Relaxed surfaces of ZnTl2O4 (Fd-3m)

Miller indices refer to the conventional cell with roughly a = 9.1 Å. A slab's termination, or an adsorbate's site, needn't be the most stable one. Unless it was free, the lattice is the bulk crystal's, which may come from another functional.

A (100) slab (48 O, 24 Tl and 12 Zn atoms), relaxed in r2SCAN:
84
Lattice="9.1962 0 0 0 9.1962 0 0 0 28.1942" pbc="T T F"
Zn 8.047 1.15 8.131
O 2.282 0.082 8.313
O 4.615 2.217 8.313
O 0.089 2.388 8.283
O 6.98 4.581 8.314
O 9.114 6.914 8.314
O 6.808 9.107 8.283
Tl 4.514 0.067 8.372
Tl 2.383 2.232 8.372
O 2.063 4.361 8.355
Tl 9.13 4.682 8.372
Tl 6.963 6.813 8.372
O 4.834 7.134 8.355
Zn 5.759 3.437 9.424
Zn 1.138 8.058 9.424
O 9.123 0.073 10.584
O 6.97 2.226 10.584
Tl 2.307 4.605 10.591
O 4.582 4.614 10.604
O 2.315 6.881 10.604
Tl 4.59 6.89 10.591
O 2.29 2.314 10.688
Tl 0.057 2.357 10.741
O 0.017 4.588 10.688
O 6.881 6.907 10.688
Tl 6.84 9.138 10.741
O 4.607 9.181 10.688
Zn 3.449 1.15 11.83
Zn 8.047 5.748 11.826
Tl 6.889 2.304 12.938
O 2.329 4.619 12.907
Tl 4.597 4.597 12.918
Tl 2.3 6.898 12.918
O 4.568 6.877 12.907
Tl 0.008 9.191 12.938
O 6.922 0.035 12.995
O 4.629 2.322 12.973
O 9.171 2.264 12.995
O 6.867 4.559 12.954
O 0.03 6.936 12.954
O 2.268 9.173 12.973
Zn 1.188 3.449 14.097
Zn 5.709 8.047 14.097
O 6.867 2.338 15.24
O 4.629 4.575 15.221
O 9.171 4.633 15.199
O 2.268 6.92 15.221
O 6.922 6.862 15.199
O 0.03 9.157 15.24
Tl 2.3 -0.001 15.276
O 4.568 0.021 15.287
O 2.329 2.278 15.287
Tl 4.597 2.3 15.276
Tl 6.889 4.593 15.256
Tl 0.008 6.902 15.256
Zn 8.047 1.15 16.368
Zn 3.449 5.748 16.364
O 0.017 2.309 17.506
Tl 0.057 4.54 17.453
O 2.29 4.583 17.506
O 4.607 6.912 17.506
Tl 6.84 6.955 17.453
O 6.881 9.187 17.506
O 2.315 0.016 17.591
Tl 4.59 0.007 17.603
Tl 2.307 2.292 17.603
O 4.582 2.283 17.591
O 6.97 4.671 17.61
O 9.123 6.824 17.61
Zn 5.759 3.46 18.771
Zn 1.138 8.036 18.771
Tl 6.963 0.084 19.823
Tl 9.13 2.215 19.823
O 2.063 2.536 19.839
Tl 2.383 4.665 19.822
Tl 4.514 6.83 19.822
O 4.834 8.96 19.839
O 6.98 2.316 19.881
O 0.089 4.509 19.912
O 4.615 4.68 19.881
O 2.282 6.815 19.881
O 6.808 6.986 19.912
O 9.114 9.179 19.881
Zn 8.047 5.748 20.063

A (100) slab (24 O, 12 Tl and 6 Zn atoms), relaxed in r2SCAN with the first 14 atoms held:
42
Lattice="6.5027 0 0 0 6.5027 0 0 0 27.062" pbc="T T F"
O 3.276 0 11.833
O 6.478 0 11.833
Tl 4.877 1.626 11.815
O 3.276 3.251 11.798
O 6.478 3.251 11.798
Tl 4.877 4.877 11.815
Zn 1.626 3.251 12.965
Tl 0 0 14.114
Tl 3.251 0 14.114
O 1.626 1.601 14.132
O 4.877 1.601 14.097
O 1.626 4.901 14.132
O 4.877 4.901 14.097
Zn 4.877 3.251 15.264
O 0.091 0 7.241
O 3.16 0 7.241
Tl 1.626 1.564 7.234
O 0.22 3.251 7.235
O 3.032 3.251 7.235
Tl 1.626 4.938 7.234
Zn 4.877 0 8.293
O 4.877 1.65 9.54
Tl 0.005 3.251 9.466
Tl 3.247 3.251 9.466
O 4.877 4.853 9.54
O 1.626 1.655 9.571
O 1.626 4.847 9.571
Zn 1.626 0 10.607
Tl 1.626 1.687 16.344
Tl 1.626 4.816 16.344
O 0.011 3.251 16.465
O 3.24 3.251 16.465
O 0.118 0 16.632
O 3.134 0 16.632
Zn 4.877 0 17.688
O 4.877 1.643 18.837
Tl 3.379 3.251 18.758
Tl 6.375 3.251 18.758
O 4.877 4.86 18.837
Zn 1.626 0 18.854
O 1.626 1.811 18.858
O 1.626 4.692 18.858

A (210) slab (40 O, 20 Tl and 10 Zn atoms), relaxed in r2SCAN with the first 22 atoms held:
70
Lattice="9.1962 0 0 -4.5981 10.2816 0 0 0 24.7126" pbc="T T F"
Zn 5.748 2.57 10.806
Tl 0 1.028 11.32
O 6.914 1.005 11.328
O 2.282 1.051 11.313
Tl -2.299 6.169 11.32
O -0.017 6.161 11.297
O 4.615 6.177 11.344
Zn -1.15 9.768 11.834
O 0.017 3.077 12.325
Tl 2.299 3.084 12.349
O 2.316 8.249 12.341
Tl 4.598 8.225 12.349
O 4.581 3.092 12.372
O -2.316 8.202 12.356
Zn 1.15 6.683 12.863
O 4.615 0.008 13.4
Tl 6.897 0 13.377
O 2.316 5.118 13.384
Tl 4.598 5.141 13.377
O 6.88 5.164 13.369
O 4.581 10.274 13.353
Zn -1.15 3.599 13.891
O 2.652 2.811 6.971
O 6.657 3.195 7.149
Tl 4.593 3.229 7.185
Zn 7.503 1.869 8.233
O 4.629 5.262 8.206
Tl 6.707 5.263 8.248
O 2.494 0.019 8.277
O 6.648 0.137 8.262
O -0.384 5.275 8.301
Tl 4.566 0.147 8.44
Tl 2.215 2.178 9.003
O -0.072 2.077 9.251
O 4.554 2.175 9.304
Tl 0.146 7.145 9.294
O 2.287 7.22 9.288
O -2.139 7.308 9.326
Zn -2.988 8.991 9.314
Zn 3.44 5.671 9.741
O 2.201 4.087 10.219
Tl 2.344 9.207 10.199
Tl -0.059 4.13 10.293
O 6.888 4.122 10.295
O 0.03 9.19 10.305
O 4.625 9.292 10.316
Tl -2.149 7.226 14.331
O 6.943 2.055 14.361
O 4.68 7.112 14.425
O 2.409 2.089 14.489
Tl 4.69 2.066 14.482
O 0.055 7.254 14.455
Zn 1.176 0.524 14.898
Tl 2.067 4.099 15.439
O 2.29 9.177 15.418
O -2.242 9.283 15.393
O -0.077 4.109 15.492
O 4.329 4.162 15.507
Tl 0.041 9.306 15.596
Zn 3.226 7.577 15.865
O -2.261 6.11 16.337
O 5.285 1.038 16.443
Tl 7.381 0.972 16.403
Zn 5.071 5.621 16.439
O 0.17 0.752 16.543
Tl -0.055 6.124 16.479
O 2.102 6.057 16.517
O 4.579 7.293 17.341
Tl -2.722 8.186 17.313
O -0.603 8.148 17.474

A (310) slab (64 O, 32 Tl and 16 Zn atoms), relaxed in r2SCAN with the first 42 atoms held:
112
Lattice="9.1962 0 0 0 14.5404 0 0 0 25.3382" pbc="T T F"
O 2.316 0.022 10.846
O 2.282 7.292 10.846
Tl 4.598 0 10.857
O 6.914 7.248 10.868
Tl 0 7.27 10.857
O 6.88 14.518 10.868
O 0.017 2.192 11.606
Tl 2.299 2.181 11.584
O 4.581 2.17 11.562
Zn 3.449 5.816 11.584
O 0.017 9.44 11.562
Tl 2.299 9.451 11.584
O 4.581 9.462 11.606
Zn 1.15 13.086 11.584
O 2.282 4.34 12.322
Tl 0 4.362 12.311
O 6.914 4.384 12.3
O 2.316 11.61 12.322
Tl 4.598 11.632 12.311
O 6.88 11.654 12.3
Zn 5.748 2.908 13.038
Tl 6.897 6.543 13.038
O 9.179 6.532 13.016
Zn 8.047 10.178 13.038
O 4.615 13.802 13.016
Tl 6.897 13.813 13.038
O 4.615 6.554 13.06
O 9.179 13.824 13.06
O 6.914 1.432 13.776
Tl 0 1.454 13.765
O 2.282 1.476 13.754
O 2.316 8.746 13.754
Tl 4.598 8.724 13.765
O 6.88 8.702 13.776
Zn 3.449 0 14.492
O 0.017 3.624 14.47
Tl 2.299 3.635 14.492
O 4.581 3.646 14.514
Zn 1.15 7.27 14.492
O 0.017 10.916 14.514
Tl 2.299 10.905 14.492
O 4.581 10.894 14.47
O 5.23 3.666 7.222
O 0.057 4.488 7.216
O 8.564 10.936 7.222
O 4.542 11.758 7.216
Tl 7.336 3.682 7.352
Tl 6.458 10.952 7.352
O 2.534 5.838 7.864
Tl 4.688 5.833 7.918
O 2.064 13.108 7.864
Tl 9.106 13.103 7.918
Zn 8.788 6.255 7.964
Zn 5.006 13.526 7.964
O 6.887 5.853 8.07
O 6.907 13.124 8.07
O 4.301 0.633 8.578
O 9.127 0.737 8.559
O 0.297 7.903 8.578
O 4.667 8.007 8.559
Tl 2.069 0.66 8.68
Zn 1.439 4.399 8.7
Tl 2.529 7.931 8.68
Zn 3.16 11.669 8.7
O 2.417 2.833 9.29
Tl 4.685 2.826 9.291
O 2.181 10.103 9.29
Tl 9.109 10.096 9.291
O 6.95 2.858 9.424
O 6.844 10.128 9.424
O 9.176 5.178 10.011
O 4.619 12.449 10.011
O 4.563 5.016 10.073
O 0.035 12.287 10.073
Zn 8.092 1.389 10.153
Tl 6.787 5.06 10.225
Zn 5.702 8.659 10.153
Tl 7.007 12.33 10.225
O 2.29 5.796 15.192
O 6.839 5.922 15.25
O 2.308 13.066 15.192
O 6.955 13.192 15.25
Tl 4.581 5.768 15.266
Tl 0.017 13.038 15.266
O 0.069 0.645 15.92
O 4.588 0.742 15.926
O 4.529 7.916 15.92
O 0.01 8.013 15.926
Zn 8.028 4.397 15.974
Zn 5.766 11.667 15.974
Tl 6.975 0.784 16.161
Tl 6.82 8.054 16.161
O 6.868 2.951 16.514
O 6.927 10.222 16.514
O 2.41 2.739 16.63
Tl 4.719 2.86 16.625
O 2.188 10.009 16.63
Tl 9.075 10.131 16.625
Zn 1.647 1.025 16.947
Zn 2.951 8.295 16.947
O 4.21 4.868 17.344
O 0.388 12.139 17.344
Tl 2.106 4.927 17.399
O 0.031 5.015 17.405
Tl 2.493 12.197 17.399
O 4.567 12.286 17.405
Tl 0.019 7.168 18.122
Tl 4.579 14.438 18.122
O 2.084 7.133 18.183
O 2.514 14.403 18.183
O 6.507 0.39 18.259
O 7.288 7.66 18.259

A (110) slab (32 O, 16 Tl and 8 Zn atoms), relaxed in r2SCAN:
56
Lattice="6.5027 0 0 0 9.1962 0 0 0 27.4543" pbc="T T F"
Tl 4.877 1.935 7.344
O 4.877 4.005 7.265
O 4.877 9.16 7.296
Tl 3.322 4.674 8.844
Tl 6.432 4.674 8.844
O 3.3 6.794 8.822
O 6.454 6.794 8.822
Zn 4.877 8.019 8.845
O 0.035 2.455 8.956
O 3.216 2.455 8.956
Zn 1.626 1.592 9.502
Tl 1.626 6.97 10.255
O 1.626 4.621 10.383
O 4.877 0.096 10.528
O 4.877 4.594 10.507
O 1.626 0.022 10.556
Tl 4.877 2.379 10.585
O 0.046 6.933 12.021
O 3.206 6.933 12.021
Zn 1.626 3.489 12.074
Zn 4.877 5.789 12.096
Tl 3.266 9.182 12.145
Tl 6.488 9.182 12.145
O 0.003 2.276 12.153
O 3.248 2.276 12.153
Tl 1.626 6.874 13.636
O 1.626 4.621 13.704
O 4.877 4.573 13.732
O 1.626 9.171 13.723
O 4.877 0.023 13.75
Tl 4.877 2.276 13.819
Tl 0.015 4.583 15.31
Tl 3.237 4.583 15.31
O 3.255 6.874 15.301
O 6.499 6.874 15.301
Zn 1.626 1.19 15.358
O 3.297 2.335 15.433
O 6.457 2.335 15.433
Zn 4.877 8.087 15.381
O 4.877 4.62 16.898
O 1.626 4.694 16.926
Tl 1.626 6.977 16.869
O 1.626 9.192 16.948
O 4.877 0.023 17.071
Tl 4.877 2.372 17.199
Zn 4.877 6.19 17.953
O 3.287 7.053 18.499
O 6.467 7.053 18.499
Tl 0.071 0.076 18.61
Tl 3.181 0.076 18.61
O 0.049 2.196 18.633
O 3.203 2.196 18.633
Zn 1.626 3.421 18.609
Tl 1.626 6.533 20.111
O 1.626 4.562 20.158
O 1.626 8.603 20.189

A (110) slab (64 O, 32 Tl and 16 Zn atoms), relaxed in r2SCAN:
112
Lattice="9.1962 0 0 0 13.0053 0 0 0 27.4543" pbc="T T F"
O 0.651 1.595 7.236
O 8.545 4.907 7.236
O 4.706 1.492 7.296
O 4.49 5.011 7.296
Tl 2.734 1.627 7.362
Tl 6.462 4.875 7.362
Tl 0 3.251 8.63
O 7.021 0.048 8.799
O 2.175 6.454 8.799
O 7.123 9.712 8.826
O 2.074 9.796 8.826
Tl 9.143 0.123 8.858
Zn 5.753 1.61 8.899
O 6.939 3.202 8.94
O 2.257 3.3 8.94
Zn 3.444 4.893 8.899
Tl 0.053 6.38 8.858
O 7.053 6.523 9.005
O 2.143 12.985 9.005
Tl 0 9.754 9.067
Zn 6.243 8.152 9.515
Zn 2.954 11.356 9.515
Tl 2.394 8.049 10.26
Tl 6.803 11.459 10.26
O 4.496 1.617 10.541
O 9.166 1.716 10.459
O 0.03 4.787 10.459
O 4.7 4.886 10.541
O 0.046 8.041 10.48
O 4.633 8.151 10.533
O 4.563 11.357 10.533
O 9.15 11.467 10.48
Tl 2.178 1.729 10.584
Tl 7.019 4.773 10.584
O 2.334 9.729 11.923
O 6.862 9.779 11.923
O 2.348 6.529 12.027
O 6.849 12.979 12.027
Tl 4.581 0.025 12.136
Zn 8.042 1.617 12.095
Tl 4.598 3.251 12.103
Zn 1.155 4.886 12.095
Tl 4.615 6.478 12.136
Zn 8.048 8.105 12.102
Zn 1.149 11.403 12.102
O 2.315 0.044 12.153
O 2.325 3.252 12.25
O 6.871 3.25 12.25
O 6.881 6.459 12.153
Tl 4.598 9.754 12.177
Tl 2.241 8.137 13.592
Tl 6.955 11.371 13.592
O 0.041 1.602 13.743
O 4.596 1.649 13.742
O 4.6 4.854 13.742
O 9.155 4.9 13.743
O 4.557 8.105 13.712
O 0.002 8.151 13.712
O 4.639 11.403 13.712
O 9.194 11.357 13.712
Tl 2.357 1.634 13.862
Tl 6.839 4.869 13.862
O 2.273 9.755 15.204
O 6.923 9.753 15.204
Tl 0 3.251 15.277
Tl 0.017 6.528 15.318
O 2.283 6.546 15.301
O 6.913 12.962 15.301
Tl 9.179 12.98 15.318
O 2.25 0.026 15.427
Zn 5.747 1.602 15.353
Zn 3.45 4.9 15.353
O 6.946 6.476 15.427
Zn 5.753 8.12 15.36
Tl 0 9.754 15.352
Zn 3.444 11.388 15.36
O 2.264 3.226 15.531
O 6.932 3.277 15.531
O 9.161 1.648 16.922
O 0.035 4.855 16.922
O 0.102 8.12 16.914
Tl 2.42 8.232 16.87
Tl 6.776 11.276 16.87
O 9.094 11.388 16.914
O 4.552 1.538 16.975
O 4.644 4.964 16.975
O 4.628 8.219 16.996
O 4.568 11.289 16.996
Tl 2.205 1.547 17.194
Tl 6.992 4.956 17.194
Zn 7.552 1.649 17.939
Zn 1.644 4.854 17.939
O 6.741 0.02 18.45
Tl 4.598 3.251 18.387
O 2.455 6.483 18.45
O 6.855 9.705 18.514
O 2.341 9.803 18.514
O 6.672 3.209 18.628
O 2.525 3.293 18.628
Tl 4.651 6.626 18.596
Zn 8.042 8.113 18.555
Zn 1.155 11.395 18.555
Tl 4.545 12.882 18.596
O 6.773 6.551 18.655
O 2.423 12.957 18.655
Tl 4.598 9.754 18.824
Tl 1.864 8.13 20.093
Tl 7.333 11.378 20.093
O 9.088 7.994 20.158
O 3.947 8.098 20.219
O 5.249 11.41 20.219
O 0.108 11.514 20.158
